Relaxed structures from a DFT study of the aqueous cleavage of the Si-O bond of Si(OH)3-OSn(OH)3 (a cluster model of a silicate of Sn) by H3PO4; 3 further explicit waters

They can include metastable forms and fragments. Learned potentials proposed many of the starting structures.

The reactants' complex (15 H, 14 O, 1 P, 1 Si and 1 Sn atoms, singlet), relaxed in B3LYP-D4 in a continuum of water:
32
pbc="F F F"
O 1.322 -1.246 1.476
Sn -0.546 -1.407 0.335
O -0.497 -3.306 0.974
O -2.24 -1.478 -0.777
O -0.236 0.552 -0.087
Si -0.956 1.602 -1.114
O -2.012 0.821 -2.081
O 0.151 2.438 -1.96
O -1.854 2.701 -0.259
O 2.949 -0.639 -0.491
P 3.024 0.865 -0.701
O 2.597 1.374 -2.042
O 4.509 1.391 -0.441
O 2.201 1.571 0.475
O -1.525 -0.72 2.126
O 0.783 -1.815 -1.368
O -3.053 1.328 1.847
H 2.098 -1.047 0.863
H -1.337 -3.753 0.779
H -2.362 -2.337 -1.212
H -2.239 -0.094 -1.761
H 1.066 2.054 -2.062
H -1.393 3.468 0.115
H 1.263 1.238 0.474
H 1.542 -2.058 1.965
H 4.932 1.038 0.361
H -2 -1.408 2.624
H -2.159 0.082 2.016
H 0.92 -2.76 -1.555
H 1.695 -1.412 -1.197
H -3.947 1.077 1.566
H -2.696 1.881 1.113

The products' complex (15 H, 14 O, 1 P, 1 Si and 1 Sn atoms, singlet), relaxed in B3LYP-D4 in a continuum of water:
32
pbc="F F F"
O 0.214 -2.568 -2.442
Sn -0.437 -1.386 -0.949
O 1.283 -0.259 -0.738
O -1.183 -0.012 -2.488
O -1.646 -0.282 0.246
Si 0.454 2.256 1.433
O 1.554 2.274 0.233
O -1.073 2.141 0.892
O 0.537 3.636 2.287
O 0.583 -1.516 2.799
P 1.602 -0.334 2.731
O 2.368 -0.175 3.984
O 2.536 -0.56 1.489
O 0.731 0.947 2.407
O -2.344 -2.537 -1.367
O -0.072 -2.639 0.637
O -1.404 2.504 -1.866
H 1.184 -2.576 -2.47
H 1.867 -0.378 -1.505
H -0.703 -0.079 -3.331
H -1.239 0.977 -2.251
H -1.357 1.192 0.661
H 1.392 3.95 2.619
H -1.841 -0.766 1.064
H 1.541 1.441 -0.303
H 2.078 -0.519 0.575
H -3.157 -2.005 -1.306
H -2.379 -2.991 -2.227
H 0.556 -3.344 0.413
H 0.319 -1.974 1.898
H -1.286 2.55 -0.89
H -0.678 3.032 -2.234

An intermediate (15 H, 14 O, 1 P, 1 Si and 1 Sn atoms, singlet), relaxed in B3LYP-D4 in a continuum of water:
32
pbc="F F F"
O -0.149 -2.872 -2.254
Sn -0.154 -1.327 -0.987
O 1.871 -1.081 -1.078
O -0.555 0.194 -2.512
O -0.314 0.094 0.379
Si 0.071 1.674 0.573
O -0.916 2.127 -0.87
O 1.422 2.361 -0.137
O -0.839 2.586 1.637
O 2.898 -0.358 1.161
P 1.892 -0.085 2.345
O 1.076 -1.293 2.69
O 2.847 0.199 3.588
O 1.127 1.216 2.076
O -2.326 -1.452 -0.79
O -0.028 -2.63 0.761
O -3.341 0.919 -0.781
H -1.032 -3.086 -2.593
H 2.328 -1.82 -1.508
H 0.157 0.33 -3.159
H -0.685 1.075 -2
H 2.217 2.32 0.413
H -1.582 3.038 1.213
H 2.5 -0.675 0.268
H -0.817 3.039 -1.181
H 3.347 1.032 3.537
H -2.78 -0.532 -0.769
H -2.794 -1.99 -1.451
H 0.452 -3.465 0.625
H 0.414 -2.145 1.544
H -3.792 1.135 0.051
H -2.517 1.474 -0.789

An intermediate (15 H, 14 O, 1 P, 1 Si and 1 Sn atoms, singlet), relaxed in B3LYP-D4 in a continuum of water:
32
pbc="F F F"
O -0.146 -2.874 -2.253
Sn -0.155 -1.329 -0.988
O 1.869 -1.082 -1.084
O -0.551 0.19 -2.517
O -0.313 0.097 0.374
Si 0.071 1.677 0.565
O -0.915 2.127 -0.879
O 1.422 2.365 -0.145
O -0.84 2.59 1.627
O 2.895 -0.355 1.154
P 1.892 -0.079 2.339
O 1.076 -1.285 2.689
O 2.85 0.207 3.58
O 1.128 1.223 2.069
O -2.329 -1.446 -0.798
O -0.036 -2.625 0.767
O -3.339 0.926 -0.773
H -1.036 -3.191 -2.475
H 2.326 -1.827 -1.507
H 0.165 0.323 -3.162
H -0.682 1.071 -2.008
H 2.216 2.328 0.406
H -1.583 3.041 1.203
H 2.497 -0.672 0.261
H -0.816 3.039 -1.192
H 3.352 1.038 3.526
H -2.779 -0.524 -0.77
H -2.797 -1.974 -1.466
H 0.443 -3.461 0.634
H 0.407 -2.138 1.549
H -3.779 1.139 0.064
H -2.514 1.479 -0.79

An intermediate (15 H, 14 O, 1 P, 1 Si and 1 Sn atoms, singlet), relaxed in B3LYP-D4 in a continuum of water:
32
pbc="F F F"
O 0.124 -2.585 -2.47
Sn 0.152 -1.052 -1.164
O 2.153 -1.038 -0.743
O 0.041 0.501 -2.498
O -0.164 0.124 0.458
Si 0.295 1.689 0.715
O -0.759 2.278 -0.785
O 1.568 2.322 -0.143
O -0.714 2.634 1.629
O 0.505 -0.986 2.74
P 1.813 -0.067 2.721
O 2.412 0.026 4.071
O 2.832 -0.728 1.718
O 1.345 1.289 2.127
O -2.056 -1.122 -1.188
O -0.131 -2.769 0.276
O -3.228 1.196 -0.537
H 0.09 -2.242 -3.377
H 2.624 -1.777 -1.16
H 0.896 0.673 -2.923
H -1.711 2.025 -0.673
H 2.424 2.208 0.293
H -0.511 2.622 2.575
H -0.033 -0.73 1.94
H -0.455 1.742 -1.588
H 2.542 -0.86 0.741
H -2.527 -0.269 -0.961
H -2.44 -1.452 -2.018
H 0.085 -3.634 -0.114
H 0.376 -2.711 1.106
H -3.609 1.198 0.357
H -3.941 1.494 -1.124

An intermediate (15 H, 14 O, 1 P, 1 Si and 1 Sn atoms, singlet), relaxed in B3LYP-D4 in a continuum of water:
32
pbc="F F F"
O -1.766 2.072 2.622
Sn -0.238 1.454 1.478
O 0.843 3.111 1.165
O -1.392 1.841 -0.344
O 1.16 0.411 0.038
Si 1.617 -1.228 -0.127
O 2.36 -1.003 1.58
O 0.525 -2.292 0.559
O 3.123 -1.706 -0.598
O 0.109 0.927 -2.276
P -0.062 -0.547 -2.629
O -1.449 -1.106 -2.548
O 0.433 -0.803 -4.131
O 0.956 -1.357 -1.743
O -1.275 -0.476 1.511
O 1.037 0.684 2.868
O -2.961 -0.319 -0.498
H -1.727 3.035 2.743
H 0.419 3.683 0.505
H -2.191 1.252 -0.397
H -0.873 1.6 -1.178
H -0.026 -2.763 -0.086
H 3.184 -1.94 -1.536
H 0.926 0.793 -0.863
H 2.599 -1.809 2.066
H 1.327 -0.468 -4.319
H -2.014 -0.535 0.832
H -0.683 -1.249 1.318
H 0.563 0.332 3.64
H 1.85 -0.358 2.223
H -2.48 -0.676 -1.298
H -3.896 -0.561 -0.579

An intermediate (15 H, 14 O, 1 P, 1 Si and 1 Sn atoms, singlet), relaxed in B3LYP-D4 in a continuum of water:
32
pbc="F F F"
O 0.155 -2.5 -2.717
Sn 0.005 -1.325 -1.104
O 1.934 -0.723 -0.813
O -0.259 0.339 -2.548
O -0.415 0.105 0.353
Si 0.237 1.786 1.068
O -1.385 2.205 0.897
O 1.359 1.86 -0.141
O 0.594 3.306 1.756
O 0.459 -1.631 2.69
P 1.483 -0.443 2.791
O 2.063 -0.362 4.15
O 2.609 -0.676 1.713
O 0.737 0.888 2.425
O -2.209 -1.323 -1.241
O -0.126 -2.681 0.411
O -2.481 1.338 -1.458
H 0.317 -3.421 -2.454
H 2.575 -1.06 -1.459
H 0.507 0.938 -2.587
H -1.047 0.9 -2.292
H 1.66 1.013 -0.537
H 1.524 3.432 1.987
H -1.181 -0.175 0.877
H -1.58 3.096 1.227
H 2.364 -0.749 0.733
H -2.569 -0.396 -1.32
H -2.566 -1.835 -1.988
H 0.344 -3.51 0.228
H 0.255 -2.041 1.773
H -3.173 1.911 -1.821
H -2.189 1.734 -0.598
